Relaxed structures from a DFT study of these cases:
- a Ga vacancy with added H near the interface of amorphous SiO2 on amorphous InGaZnO4 (model 2)
- a Ga vacancy near the interface of amorphous SiO2 on amorphous InGaZnO4 (model 2)

They can include metastable forms and reference structures, such as a clean host or a free molecule. Learned potentials proposed many of the starting structures, and made any amorphous part.

A periodic cell (Ga19HIn20O150Si35Zn20, charge -2), relaxed in r2SCAN:
245
Lattice="11 0 0 0 11 0 0 0 26.7144" pbc="T T T"
In 8.386 5.876 0.131
In 0 9.043 0.081
O 3.465 9.097 0.111
Zn 9.03 1.16 0.237
O 7.013 1.517 0.169
O 7.211 4.036 0.573
Zn 10.693 3.546 0.658
O 6.685 7.027 0.757
O 6.815 9.617 0.957
O 9.753 10.547 1.02
Ga 2.547 10.55 1.105
Zn 2.667 7.594 1.254
O 9.71 7.788 1.28
Zn 6.047 0.401 1.382
O 3.924 6.238 1.684
O 4.235 0.037 1.814
O 9.507 2.406 1.796
Zn 2.347 2.553 1.76
O 1.443 9.188 1.822
O 0.988 4.058 2.082
O 9.047 5.329 2.124
O 1.613 0.858 2.169
In 8.481 9.215 2.291
Zn 10.665 6.546 2.394
Zn 10.543 0.728 2.47
In 7.854 3.416 2.59
In 5.697 6.62 2.584
O 3.595 3.348 2.909
O 1.453 6.831 2.952
O 6.538 1.865 3.21
In 2.802 5.226 3.198
O 7.446 7.605 3.462
Ga 4.5 10.228 3.473
O 8.897 10.798 3.579
O 6.702 5.016 3.653
Ga 1.606 8.579 3.661
O 3.508 8.709 3.704
O 6.307 10.165 3.766
In 0.02 3.606 3.877
Ga 8.44 5.935 3.883
Zn 4.769 2.354 4.056
O 0.109 1.615 4.243
Zn 1.869 0.819 4.308
O 9.07 4.015 4.427
O 4.411 6.233 4.391
O 10.032 6.688 4.437
O 3.803 0.598 4.489
Ga 7.3 0.642 4.473
O 0.883 9.996 4.63
O 1.526 4.614 5.107
Zn 6.812 8.636 5.101
Zn 10.052 0.115 5.206
Ga 5.654 5.116 5.362
Ga 3.687 7.659 5.471
O 4.492 3.623 5.604
O 1.78 7.767 5.57
O 8.569 1.312 5.698
O 4.98 8.958 5.992
O 6.089 1.049 6.119
In 0.178 6.298 6.144
O 6.649 6.69 6.083
O 8.167 9.568 6.121
Ga 2.732 3.62 6.25
O 2.339 1.805 6.27
In 4.259 0.076 6.521
In 8.952 3.19 6.498
O 6.928 4.166 6.454
Ga 1.081 9.467 6.49
O 4.009 6.522 6.979
O 10.989 10.965 6.952
O 9.443 5.227 7.098
Zn 7.658 0.343 7.334
Ga 7.661 5.738 7.338
O 2.648 9.978 7.295
Zn 5.982 2.693 7.375
O 10.847 2.928 7.423
O 10.768 8.298 7.358
Ga 0.95 1.44 7.476
Zn 5.555 7.668 7.477
Ga 8.957 8.8 7.556
O 2.772 4.194 7.986
O 0.953 6.018 8.087
O 7.862 2.209 8.204
Ga 2.912 6.073 8.397
O 8.184 7.329 8.367
O 4.9 0.173 8.501
Zn 0.131 4.357 8.726
O 8.283 10.054 8.782
O 1.768 1.472 9.136
O 5.143 3.03 9.13
O 7.07 5.203 9.075
Ga 0.57 7.78 9.119
O 2.423 7.784 9.114
O 5.382 8.343 9.184
In 3.63 9.53 9.178
Zn 2.946 3.106 9.567
Ga 8.71 6.027 9.801
Ga 8.514 2.577 9.873
O 4.056 5.76 9.946
Ga 5.558 4.647 9.977
O 0.408 9.508 9.977
Zn 9.746 10.467 10.025
O 9.894 1.389 10.142
O 9.352 4.255 10.194
O 10.354 6.914 10.187
In 5.145 1.175 10.313
In 7.054 8.757 10.29
Ga 0.601 1.933 10.491
O 0.984 3.744 10.46
O 3.508 10.769 10.904
O 7.294 1.977 11.2
O 7.965 6.989 11.179
O 6.088 10.452 11.193
O 3.818 2.59 11.317
Ga 3.863 6.86 11.507
O 8.733 9.569 11.523
In 1.607 10.07 11.59
Zn 10.765 4.594 11.747
O 5.907 4.662 11.811
O 2.932 8.392 11.791
H 3.2 2.107 11.888
O 0.994 1.092 12.049
O 5.465 7.778 12.104
In 9.864 7.799 12.196
In 7.588 0.126 12.443
Zn 7.161 3.29 12.626
In 4.449 9.675 12.64
O 3.114 5.649 12.66
O 10.947 6.131 12.797
In 6.901 6.342 12.84
O 0.366 9.028 13.085
O 8.251 4.679 13.415
In 4.345 4.194 13.454
O 10.508 3.492 13.576
O 2.5 10.374 13.655
O 8.946 0.751 13.776
O 5.792 2.608 13.825
Zn 1.549 6.033 13.751
O 8.431 7.463 13.831
O 5.782 10.958 13.792
In 0.942 1.983 13.912
O 2.815 2.993 14.061
Si 1.182 9.716 14.326
O 5.547 5.86 14.354
Si 9.339 4.144 14.52
Si 5.557 1.28 14.769
O 0.146 10.893 14.845
Si 9.52 10.961 15.054
O 3.979 7.916 15.253
Si 8.152 8.079 15.295
O 8.81 9.54 15.264
O 4.109 1.296 15.43
O 8.493 3.081 15.404
Si 5.301 6.996 15.492
O 6.535 8.057 15.485
O 1.981 6.211 15.557
O 1.487 8.793 15.59
O 9.891 5.169 15.678
O 1.409 2.192 15.845
Si 3.026 2.524 15.814
O 6.704 1.255 15.931
O 3.999 3.96 15.991
Si 2.533 7.621 16.014
O 9.266 0.796 16.409
Si 8.095 1.908 16.43
O 8.767 7.301 16.561
O 5.17 6.182 16.878
Si 9.407 5.903 17.052
Si 4.658 4.685 17.282
O 3.096 2.26 17.5
O 2.806 7.817 17.592
O 5.942 3.894 17.857
O 8.3 5.056 17.874
O 8.039 2.44 17.956
O 10.56 6.267 18.133
O 0.749 0.864 18.334
Si 7.425 3.84 18.478
O 3.664 4.888 18.54
Si 2.017 1.915 18.598
O 1.313 3.245 19.232
Si 2.705 8.033 19.172
O 9.926 9.876 19.252
Si 10.912 0.168 19.526
O 3.123 9.538 19.574
Si 10.936 6.652 19.665
O 1.215 7.632 19.652
O 2.936 1.21 19.767
Si 3.85 5.472 20.034
O 3.709 7.074 19.986
O 7.417 3.874 20.106
O 9.961 1.231 20.332
O 9.794 7.534 20.439
O 0.203 5.273 20.493
Si 2.635 10.797 20.465
Si 1.292 4.062 20.613
Si 9.365 9.086 20.593
O 1.036 10.66 20.598
O 5.297 5.234 20.662
O 2.721 4.757 20.944
O 7.768 9.126 20.958
Si 6.517 4.45 21.332
Si 9.436 0.68 21.767
O 1.02 2.985 21.804
O 9.886 10.076 21.829
O 7.811 0.615 21.871
O 3.28 10.83 21.93
O 5.888 3.256 22.239
Si 7.281 10.09 22.201
O 7.339 5.466 22.269
O 5.684 9.951 22.289
O 10.059 1.612 22.926
Si 4.447 10.702 23.007
Si 0.485 2.351 23.178
O 9.612 5.048 23.443
O 8.759 7.455 23.379
O 5.01 1.122 23.531
Si 8.236 5.918 23.539
Si 5.366 2.685 23.64
O 7.881 9.816 23.693
O 1.383 1.284 24.033
O 3.983 3.392 24.186
O 0.468 3.537 24.264
O 0.937 6.055 24.307
O 3.835 9.904 24.266
Si 8.856 8.719 24.392
Si 10.769 4.949 24.54
O 6.516 2.945 24.768
O 3.245 7.367 24.817
O 10.315 9.167 24.851
O 7.549 5.705 24.958
Si 2.073 6.407 25.406
Si 3.984 8.723 25.35
O 5.577 8.467 25.478
Si 1.202 1.317 25.661
Si 3.477 3.547 25.717
O 8.131 8.298 25.809
O 2.765 4.984 25.909
O 10.221 4.957 26.09
O 10.781 1.874 26.213
O 2.384 2.4 26.258
O 1.523 10.856 26.267
Si 6.39 2.97 26.389
O 1.315 7.175 26.608
Si 6.72 8.4 26.591
O 4.774 3.202 26.666

A periodic cell (Ga19HIn20O150Si35Zn20, charge -2), relaxed in r2SCAN:
245
Lattice="11 0 0 0 11 0 0 0 26.7144" pbc="T T T"
O 6.994 1.487 0.141
In 8.4 5.811 0.111
In 10.995 9.079 0.101
Zn 9.041 1.202 0.24
O 3.528 9.072 0.18
O 7.254 3.986 0.55
Zn 10.741 3.561 0.66
O 6.709 6.939 0.757
O 6.819 9.529 0.911
O 9.747 10.592 1.01
Zn 5.942 0.235 1.052
Ga 2.558 10.555 1.118
Zn 2.67 7.58 1.267
O 9.74 7.863 1.332
O 3.968 6.249 1.689
O 4.248 0.077 1.798
O 9.537 2.434 1.779
Zn 2.374 2.577 1.776
O 1.445 9.214 1.824
O 1.031 4.087 2.07
O 9.093 5.358 2.1
O 1.642 0.878 2.162
In 8.491 9.285 2.311
Zn 10.711 6.602 2.385
Zn 10.571 0.774 2.478
In 7.92 3.462 2.616
In 5.731 6.67 2.602
O 1.51 6.863 2.937
O 3.602 3.363 2.951
In 2.86 5.263 3.217
O 6.62 2.014 3.349
O 7.489 7.66 3.452
Ga 4.599 10.278 3.466
O 6.772 5.085 3.648
O 8.97 10.872 3.576
Ga 1.649 8.62 3.653
O 3.563 8.77 3.67
O 6.41 10.225 3.715
In 0.102 3.658 3.893
Ga 8.506 5.999 3.861
Zn 4.841 2.417 4.057
O 0.19 1.668 4.245
Zn 1.944 0.856 4.294
O 9.16 4.091 4.423
O 4.477 6.282 4.397
O 10.094 6.76 4.415
O 3.888 0.638 4.481
Ga 7.377 0.718 4.483
O 0.947 10.049 4.629
O 1.61 4.669 5.105
Zn 6.913 8.715 5.098
Zn 10.118 0.151 5.204
Ga 5.754 5.172 5.354
Ga 3.748 7.743 5.431
O 1.831 7.811 5.523
O 4.577 3.686 5.622
O 8.674 1.389 5.701
O 5.061 9.036 5.926
O 6.204 1.023 6.141
In 0.24 6.391 6.144
O 6.715 6.764 6.09
O 8.326 9.593 6.082
Ga 2.807 3.644 6.22
O 2.436 1.823 6.258
O 7.048 4.243 6.414
In 4.328 0.121 6.519
In 9.064 3.282 6.504
Ga 1.129 9.509 6.483
O 0.071 0.019 6.949
O 4.047 6.648 6.955
O 9.559 5.338 7.079
Zn 7.839 0.419 7.34
Zn 6.124 2.712 7.278
O 10.998 3.042 7.348
Ga 7.775 5.838 7.322
O 2.738 9.896 7.271
Zn 5.62 7.761 7.441
O 10.872 8.346 7.397
Ga 1.016 1.499 7.452
Ga 9.056 8.852 7.568
O 2.733 4.215 7.975
O 1.136 6.191 8.088
O 7.992 2.289 8.176
Ga 3.055 6.107 8.377
O 8.257 7.412 8.408
O 4.825 0.317 8.521
Zn 0.578 4.376 8.646
O 8.404 10.13 8.764
O 5.273 3.057 8.97
O 7.236 5.218 9.013
O 1.865 1.527 9.089
O 5.44 8.503 9.108
Ga 0.693 7.795 9.217
In 3.655 9.657 9.171
Zn 3.196 3.011 9.447
O 2.625 7.725 9.509
O 4.285 5.806 9.769
Ga 8.818 5.976 9.845
Ga 8.614 2.566 9.876
Ga 5.703 4.629 9.851
O 10.035 1.409 9.975
O 0.583 9.525 9.993
Zn 9.891 10.475 10.033
O 10.447 6.891 10.216
In 7.149 8.709 10.245
In 5.214 1.227 10.374
O 9.261 4.22 10.442
Ga 0.72 2.001 10.461
O 0.994 3.831 10.48
O 3.557 10.743 10.965
O 7.389 1.918 11.182
O 3.928 2.646 11.194
O 8.034 6.945 11.196
Ga 3.795 7.119 11.169
O 6.178 10.442 11.161
O 8.825 9.528 11.467
H 2.362 5.225 11.561
O 6.003 4.598 11.68
In 1.653 10.105 11.746
Zn 10.659 4.455 11.865
O 5.501 7.764 11.857
O 0.843 1.071 11.994
O 3.004 5.696 12.119
O 2.976 8.472 12.188
In 9.921 7.675 12.269
In 7.707 0.082 12.376
Zn 7.192 3.245 12.594
In 4.634 9.657 12.571
In 6.829 6.273 12.772
In 4.185 3.96 12.85
O 0.013 6.003 12.873
O 0.23 9.095 13.117
O 8.181 4.604 13.514
O 2.304 3.656 13.577
O 5.685 2.601 13.685
O 10.444 3.344 13.694
In 1.146 1.935 13.839
O 8.386 7.364 13.795
O 2.116 10.697 13.849
O 5.759 10.955 13.789
O 8.764 0.758 13.913
Zn 1.437 5.375 14.009
O 5.239 5.779 14.075
Si 0.94 9.756 14.438
Si 9.28 4.04 14.595
Si 5.472 1.316 14.667
O 10.865 10.766 15.13
O 3.956 1.355 15.219
O 3.825 7.848 15.176
Si 7.984 7.974 15.229
O 8.482 9.49 15.234
Si 9.262 10.892 15.176
Si 5.093 6.849 15.285
O 6.365 7.868 15.275
O 8.438 3.032 15.546
O 1.354 8.699 15.564
O 9.84 5.12 15.711
O 1.92 6.092 15.671
O 1.511 2.247 15.803
O 6.459 1.386 15.958
Si 2.415 7.554 15.985
Si 3.053 2.327 16.167
O 3.847 3.762 16.197
Si 7.896 1.882 16.518
O 8.586 7.233 16.527
O 8.928 0.651 16.559
O 5.057 6.063 16.697
Si 9.301 5.88 17.043
Si 4.559 4.664 17.32
O 2.756 7.825 17.56
O 3.117 1.814 17.708
O 8.233 5.011 17.89
O 5.84 3.934 17.964
O 7.856 2.397 18.051
O 10.434 6.307 18.123
O 0.694 0.771 18.462
Si 7.335 3.841 18.533
O 3.583 4.929 18.578
Si 1.97 1.762 18.811
Si 2.625 8.024 19.133
O 1.356 3.2 19.236
O 9.809 9.805 19.327
Si 10.822 0.059 19.622
Si 10.859 6.635 19.649
O 1.133 7.617 19.615
O 3.026 9.535 19.559
O 3.62 7.098 20.003
O 2.792 1.152 20.08
Si 3.786 5.503 20.073
O 7.373 3.915 20.154
O 9.91 1.159 20.415
O 0.159 5.231 20.428
O 9.737 7.473 20.503
Si 1.257 4.044 20.611
Si 2.521 10.653 20.606
O 5.24 5.288 20.696
Si 9.278 9.013 20.678
O 0.923 10.494 20.689
O 2.668 4.758 20.981
O 7.685 9.064 21.045
Si 6.469 4.507 21.358
O 0.94 2.962 21.785
Si 9.383 0.627 21.856
O 9.796 10.012 21.915
O 7.76 0.576 21.963
O 3.155 10.551 22.066
O 5.846 3.309 22.253
O 7.315 5.522 22.27
Si 7.225 10.049 22.282
O 5.631 9.933 22.358
O 10.039 1.57 22.99
Si 4.389 10.674 23.07
Si 0.464 2.336 23.187
O 4.876 1.168 23.424
O 9.613 5.032 23.421
O 8.804 7.445 23.389
Si 8.245 5.917 23.531
Si 5.308 2.702 23.627
O 7.816 9.763 23.775
O 1.396 1.287 24.03
O 3.956 3.439 24.198
O 0.485 3.544 24.245
O 0.93 6.07 24.299
Si 8.869 8.698 24.416
O 3.909 9.98 24.437
Si 10.774 4.949 24.519
O 6.469 2.889 24.756
O 3.214 7.407 24.816
O 7.552 5.668 24.939
O 10.306 9.207 24.868
Si 2.053 6.433 25.409
Si 4.01 8.702 25.408
O 5.59 8.351 25.476
Si 1.225 1.323 25.663
Si 3.469 3.583 25.733
O 8.172 8.193 25.82
O 2.753 5.018 25.926
O 10.238 4.951 26.07
O 10.806 1.885 26.204
O 2.395 2.417 26.26
O 1.559 10.861 26.265
Si 6.381 2.955 26.381
O 1.303 7.201 26.614
Si 6.747 8.289 26.574
O 4.775 3.235 26.673

A periodic cell (Ga19HIn20O150Si35Zn20, charge -2), relaxed in r2SCAN:
245
Lattice="11 0 0 0 11 0 0 0 26.7144" pbc="T T T"
In 8.401 5.841 0.132
In 0.014 9.027 0.085
Zn 9.033 1.129 0.227
O 7.013 1.476 0.165
O 3.497 9.032 0.177
O 7.229 3.995 0.555
Zn 10.707 3.515 0.65
O 6.715 6.991 0.775
O 6.839 9.586 0.952
O 9.766 10.526 1.007
Ga 2.568 10.516 1.121
Zn 2.672 7.538 1.274
O 9.734 7.765 1.279
Zn 6.08 0.367 1.417
O 3.965 6.198 1.69
O 4.254 0.013 1.819
O 9.519 2.372 1.771
Zn 2.353 2.532 1.755
O 1.433 9.172 1.824
O 1.007 4.037 2.063
O 9.079 5.297 2.101
O 1.631 0.833 2.16
In 8.508 9.19 2.291
Zn 10.706 6.514 2.366
Zn 10.562 0.714 2.459
In 7.887 3.394 2.579
In 5.728 6.609 2.598
O 3.602 3.312 2.914
O 1.499 6.801 2.915
O 6.565 1.844 3.195
In 2.849 5.203 3.213
O 7.49 7.582 3.469
Ga 4.534 10.19 3.473
O 6.745 4.999 3.632
Ga 1.6 8.552 3.649
O 8.931 10.783 3.561
O 3.511 8.687 3.683
O 6.351 10.146 3.716
In 0.069 3.606 3.877
Ga 8.501 5.914 3.866
Zn 4.8 2.325 4.029
O 0.149 1.613 4.23
Zn 1.899 0.8 4.291
O 9.111 4 4.395
O 4.449 6.214 4.407
O 10.102 6.662 4.4
O 3.835 0.57 4.477
Ga 7.335 0.623 4.459
O 0.898 9.987 4.621
O 1.587 4.595 5.1
Zn 6.869 8.633 5.1
Zn 10.089 0.104 5.184
Ga 5.725 5.084 5.331
Ga 3.698 7.676 5.439
O 1.775 7.741 5.516
O 4.55 3.593 5.589
O 8.621 1.323 5.65
O 5.022 8.968 5.922
O 6.148 0.967 6.101
O 6.659 6.68 6.084
O 8.269 9.538 6.094
Ga 2.781 3.568 6.229
In 0.239 6.295 6.155
O 2.382 1.751 6.267
O 7.011 4.161 6.407
In 4.273 0.059 6.501
In 9.029 3.199 6.478
Ga 1.077 9.457 6.474
O 0.024 10.973 6.944
O 9.517 5.273 6.991
O 3.952 6.624 6.987
Zn 7.786 0.33 7.3
Zn 6.07 2.645 7.282
Ga 7.739 5.756 7.302
O 2.692 9.818 7.253
O 10.938 2.995 7.387
Zn 5.572 7.663 7.438
O 10.854 8.29 7.409
Ga 0.964 1.461 7.478
Ga 9.032 8.781 7.558
O 2.792 4.149 7.956
O 7.936 2.179 8.126
O 1.056 6.083 8.162
Ga 2.975 6 8.394
O 8.245 7.329 8.363
O 4.758 0.246 8.498
Zn 0.141 4.386 8.813
O 8.361 10.047 8.764
O 5.269 2.987 9.008
O 7.151 5.22 9.005
O 1.785 1.442 9.129
O 5.421 8.459 9.083
In 3.619 9.57 9.136
Ga 0.666 7.752 9.226
Zn 2.969 3.071 9.546
O 2.589 7.679 9.563
Ga 8.591 2.588 9.788
Ga 5.659 4.591 9.834
O 4.235 5.749 9.769
Ga 8.772 6.001 9.813
O 9.432 4.244 9.923
O 9.95 1.364 9.991
O 0.548 9.494 10.017
Zn 9.856 10.431 9.991
O 10.364 6.959 10.218
In 7.088 8.737 10.248
In 5.115 1.214 10.307
Ga 0.622 1.929 10.488
O 1.069 3.725 10.511
O 3.506 10.601 10.972
O 6.147 10.517 11.122
O 7.424 2.04 11.185
O 3.831 2.573 11.204
Ga 3.789 7.047 11.168
O 7.977 6.952 11.184
O 8.788 9.55 11.485
O 5.985 4.653 11.679
O 5.453 7.86 11.818
In 1.6 10.066 11.752
O 0.755 1.008 12.032
Zn 0.584 4.56 12.195
O 3.111 5.729 12.239
In 9.854 7.734 12.246
In 7.694 0.181 12.292
O 2.864 8.363 12.345
Zn 7.195 3.329 12.614
In 4.57 9.668 12.603
In 4.137 4 12.693
O 0.166 6.257 12.842
In 6.802 6.344 12.789
O 0.256 9.093 13.261
O 2.161 3.599 13.418
Zn 1.931 6.803 13.415
O 8.227 4.685 13.491
O 5.704 0.048 13.734
O 5.628 2.715 13.664
O 10.486 3.373 13.682
O 8.35 7.448 13.815
O 2.198 10.734 13.825
O 8.731 0.747 13.888
In 0.979 1.812 13.92
O 5.367 6.092 14.229
H 2.01 4.073 14.255
Si 1.006 9.866 14.488
Si 5.447 1.403 14.624
Si 9.327 4.097 14.559
O 10.96 0.032 15.034
O 3.95 1.462 15.224
Si 9.324 10.966 15.151
O 2.076 6.451 15.297
Si 8.114 8.035 15.298
O 8.845 9.458 15.305
Si 5.224 7.132 15.444
O 3.991 8.205 15.37
O 8.452 3.081 15.488
O 6.513 8.126 15.523
O 1.565 2.491 15.746
O 9.911 5.119 15.711
O 1.454 8.991 15.749
O 6.465 1.449 15.892
Si 2.522 7.784 16.018
Si 3.089 2.452 16.18
O 3.877 3.897 16.193
O 8.941 0.717 16.519
Si 7.897 1.943 16.465
O 8.697 7.219 16.554
O 5.043 6.253 16.798
Si 9.411 5.868 17.057
Si 4.602 4.798 17.325
O 2.712 7.754 17.627
O 3.111 1.899 17.696
O 5.913 4.069 17.899
O 8.362 5.011 17.942
O 7.839 2.429 18.005
O 10.562 6.296 18.125
O 0.707 0.806 18.444
Si 7.378 3.881 18.524
O 3.621 4.945 18.602
Si 1.975 1.802 18.81
Si 2.635 8.021 19.196
O 1.352 3.226 19.255
O 9.836 9.818 19.297
Si 10.834 0.082 19.604
O 3.043 9.543 19.563
Si 10.887 6.637 19.676
O 1.157 7.627 19.719
O 2.822 1.17 20.047
O 3.651 7.105 20.048
O 7.369 3.906 20.145
Si 3.804 5.506 20.106
O 9.909 1.174 20.391
O 0.156 5.236 20.473
O 9.723 7.478 20.463
Si 1.258 4.053 20.643
Si 9.283 9.024 20.643
Si 2.541 10.681 20.595
O 5.25 5.273 20.732
O 0.942 10.534 20.671
O 2.673 4.765 20.997
O 7.691 9.074 21.012
Si 6.482 4.479 21.374
Si 9.379 0.631 21.83
O 0.954 2.954 21.801
O 7.756 0.576 21.927
O 9.807 10.02 21.876
O 3.175 10.589 22.051
O 5.864 3.268 22.255
O 7.326 5.487 22.29
Si 7.229 10.048 22.259
O 5.636 9.908 22.352
O 10.031 1.564 22.971
Si 4.399 10.652 23.074
Si 0.459 2.318 23.195
O 9.62 5.039 23.436
O 8.78 7.447 23.389
O 4.915 1.13 23.454
Si 8.247 5.913 23.55
Si 5.33 2.67 23.639
O 7.841 9.782 23.745
O 1.385 1.259 24.028
O 3.968 3.398 24.197
O 0.465 3.516 24.261
O 0.951 6.033 24.3
Si 8.863 8.703 24.414
O 3.872 9.935 24.409
Si 10.777 4.933 24.536
O 6.492 2.877 24.762
O 3.247 7.361 24.824
O 10.316 9.178 24.854
O 7.561 5.678 24.963
Si 2.077 6.393 25.409
Si 4.006 8.683 25.411
O 5.595 8.395 25.498
Si 1.22 1.283 25.663
Si 3.477 3.538 25.733
O 8.156 8.248 25.825
O 2.766 4.975 25.926
O 10.236 4.936 26.084
O 10.797 1.837 26.203
O 2.389 2.382 26.255
O 1.563 10.825 26.264
Si 6.391 2.928 26.389
O 1.316 7.161 26.607
Si 6.744 8.359 26.606
O 4.778 3.186 26.671

A periodic cell (Ga19HIn20O150Si35Zn20, charge -2), relaxed in r2SCAN:
245
Lattice="11 0 0 0 11 0 0 0 26.7144" pbc="T T T"
O 7.035 1.528 0.126
In 8.439 5.904 0.141
In 0.023 9.056 0.063
Zn 9.049 1.157 0.2
O 3.504 9.028 0.171
O 7.232 4.044 0.548
Zn 10.726 3.541 0.599
O 6.724 7.032 0.771
O 6.834 9.628 0.938
O 9.769 10.546 0.983
Ga 2.59 10.522 1.093
Zn 2.676 7.532 1.242
O 9.736 7.777 1.24
Zn 6.108 0.428 1.388
O 3.983 6.198 1.645
O 9.552 2.397 1.747
Zn 2.384 2.534 1.703
O 4.286 0.025 1.774
O 1.446 9.187 1.804
O 1.044 4.041 1.992
O 1.664 0.84 2.125
O 9.121 5.312 2.08
Zn 10.728 6.555 2.347
In 8.506 9.2 2.27
Zn 10.591 0.708 2.425
In 7.907 3.408 2.546
In 5.741 6.607 2.577
O 3.642 3.305 2.853
O 1.527 6.814 2.881
O 6.609 1.819 3.139
In 2.871 5.195 3.154
O 7.514 7.582 3.445
Ga 4.588 10.188 3.416
O 8.976 10.768 3.548
O 6.777 5.003 3.61
Ga 1.66 8.559 3.625
O 3.574 8.682 3.646
O 6.399 10.127 3.703
In 0.078 3.587 3.785
Ga 8.525 5.922 3.844
Zn 4.838 2.31 3.963
O 0.181 1.605 4.173
Zn 1.951 0.802 4.254
O 9.14 4.01 4.35
O 3.902 0.554 4.437
Ga 7.378 0.61 4.427
O 4.488 6.21 4.366
O 10.119 6.706 4.359
O 0.963 9.99 4.598
O 1.614 4.586 4.972
Zn 6.915 8.619 5.091
Zn 10.147 0.123 5.156
Ga 5.755 5.097 5.318
Ga 3.765 7.669 5.413
O 4.606 3.58 5.502
O 1.844 7.739 5.487
O 8.658 1.328 5.608
O 5.08 8.95 5.931
O 6.195 0.958 6.073
Ga 2.816 3.551 6.078
In 0.27 6.297 6.07
O 6.723 6.696 6.076
O 8.29 9.549 6.099
O 2.42 1.738 6.154
In 9.06 3.207 6.424
O 7.037 4.174 6.398
Ga 1.155 9.473 6.45
In 4.33 0.024 6.471
O 9.537 5.274 6.912
O 4.069 6.597 6.94
O 0.08 10.983 6.908
Zn 6.133 2.625 7.206
O 2.752 9.844 7.239
Zn 7.855 0.338 7.275
O 10.98 2.979 7.27
Ga 7.788 5.765 7.295
Ga 1.036 1.473 7.409
O 10.923 8.329 7.392
Zn 5.635 7.674 7.465
Ga 9.118 8.805 7.528
O 2.799 4.167 7.763
O 1.025 6.058 8.03
O 8.008 2.179 8.106
Ga 2.937 6.023 8.253
O 8.378 7.337 8.366
O 4.889 0.074 8.465
Zn 0.189 4.38 8.65
O 8.499 10.08 8.752
O 5.341 2.932 8.936
O 1.927 1.502 9.021
O 7.181 5.279 9.007
In 3.692 9.426 9.141
Ga 0.72 7.804 9.177
O 5.551 8.345 9.185
O 2.57 7.659 9.275
Zn 3.115 3.171 9.395
O 4.128 5.423 9.627
Ga 8.721 2.599 9.746
O 9.52 4.272 9.81
Ga 5.746 4.522 9.807
Ga 8.879 6.025 9.796
O 10.12 1.42 9.928
Zn 10.014 10.48 9.992
O 0.675 9.509 10.091
In 5.091 1.163 10.196
In 7.278 8.811 10.187
O 1.262 3.837 10.282
O 10.518 6.927 10.252
Ga 0.804 2.032 10.39
H 3.755 5.688 10.551
O 3.565 10.588 10.933
O 3.922 2.586 11.128
O 6.298 10.602 11.095
O 7.627 2.101 11.21
O 8.089 6.975 11.182
O 8.879 9.59 11.455
O 5.983 4.683 11.654
Zn 1.229 5.034 11.783
O 0.938 1.14 11.942
O 3.185 5.753 11.863
In 1.676 10.146 11.879
O 5.605 7.933 12.216
In 7.894 0.259 12.291
In 9.99 7.654 12.269
In 4.831 9.898 12.528
Zn 7.15 3.336 12.582
In 4.072 3.936 12.709
Ga 3.933 7.164 12.655
In 6.922 6.333 12.781
O 3.091 8.753 12.842
O 0.216 6.108 12.94
O 0.192 9.142 13.14
O 2.095 3.778 13.315
O 8.152 4.696 13.534
O 5.895 0.234 13.724
In 1.009 1.997 13.816
O 5.632 2.847 13.753
O 9.002 0.793 13.896
O 8.442 7.448 13.866
O 5.003 5.982 13.958
O 10.518 3.543 14.117
O 1.745 10.911 14.073
Zn 0.945 5.085 14.472
Si 0.774 9.719 14.562
Si 5.465 1.502 14.664
Si 9.175 4.175 14.705
O 3.912 1.401 15.115
Si 7.915 8.093 15.248
O 8.056 9.684 15.18
Si 9.122 10.896 15.233
O 6.325 7.797 15.3
Si 5.063 6.814 15.377
O 3.754 7.727 15.395
O 1.343 8.579 15.526
O 10.593 10.341 15.473
O 8.26 3.166 15.565
O 1.513 2.455 15.734
O 9.65 5.312 15.802
O 1.812 5.968 15.88
O 6.348 1.548 16.033
Si 3.03 2.317 16.143
Si 2.303 7.447 16.12
O 3.875 3.713 16.251
O 8.807 0.757 16.558
Si 7.812 2.008 16.569
O 8.567 7.499 16.608
O 5.205 5.895 16.677
Si 9.154 6.085 17.14
Si 4.568 4.597 17.39
O 3.037 1.698 17.638
O 2.615 7.8 17.678
O 8.028 5.224 17.927
O 7.921 2.551 18.088
O 5.779 3.857 18.138
O 10.323 6.391 18.213
O 0.636 0.743 18.464
Si 7.312 3.946 18.611
O 3.559 4.994 18.579
Si 1.921 1.728 18.779
O 1.341 3.188 19.187
Si 2.547 8.017 19.252
O 9.796 9.761 19.365
Si 10.774 0.047 19.643
O 2.969 9.526 19.642
Si 10.791 6.635 19.744
O 1.07 7.61 19.767
O 2.77 1.157 20.044
Si 3.75 5.5 20.106
O 3.569 7.094 20.09
O 7.425 4.023 20.222
O 9.834 1.15 20.395
O 0.106 5.185 20.424
Si 1.219 4.005 20.583
O 9.671 7.454 20.609
Si 2.481 10.692 20.645
O 5.206 5.275 20.718
Si 9.232 9.007 20.727
O 0.882 10.552 20.736
O 2.625 4.72 20.969
O 7.635 9.076 21.059
Si 6.454 4.546 21.41
O 0.901 2.906 21.736
O 7.695 0.595 21.939
Si 9.318 0.643 21.85
O 9.746 10.033 21.935
O 3.126 10.647 22.097
O 5.861 3.294 22.244
O 7.233 5.583 22.349
Si 7.171 10.07 22.288
O 5.579 9.927 22.361
O 9.982 1.585 22.975
Si 4.367 10.695 23.099
Si 0.423 2.323 23.16
O 9.586 5.099 23.405
O 8.76 7.509 23.4
O 4.915 1.162 23.471
Si 5.332 2.706 23.632
Si 8.221 5.98 23.568
O 7.783 9.827 23.778
O 1.365 1.279 23.993
O 3.969 3.442 24.169
O 0.443 3.552 24.187
O 0.943 6.063 24.257
Si 8.844 8.768 24.421
O 3.859 9.976 24.437
Si 10.761 4.967 24.488
O 6.5 2.938 24.742
O 3.244 7.386 24.793
O 10.3 9.252 24.843
O 7.568 5.735 24.992
Si 2.066 6.419 25.371
Si 4.008 8.697 25.401
O 5.596 8.41 25.481
Si 1.226 1.296 25.629
Si 3.478 3.571 25.705
O 8.158 8.298 25.833
O 2.75 5 25.894
O 10.24 4.959 26.041
O 10.806 1.859 26.163
O 2.399 2.399 26.209
O 1.574 10.842 26.236
Si 6.402 2.982 26.369
O 4.782 3.224 26.641
O 1.31 7.189 26.569
Si 6.739 8.395 26.599
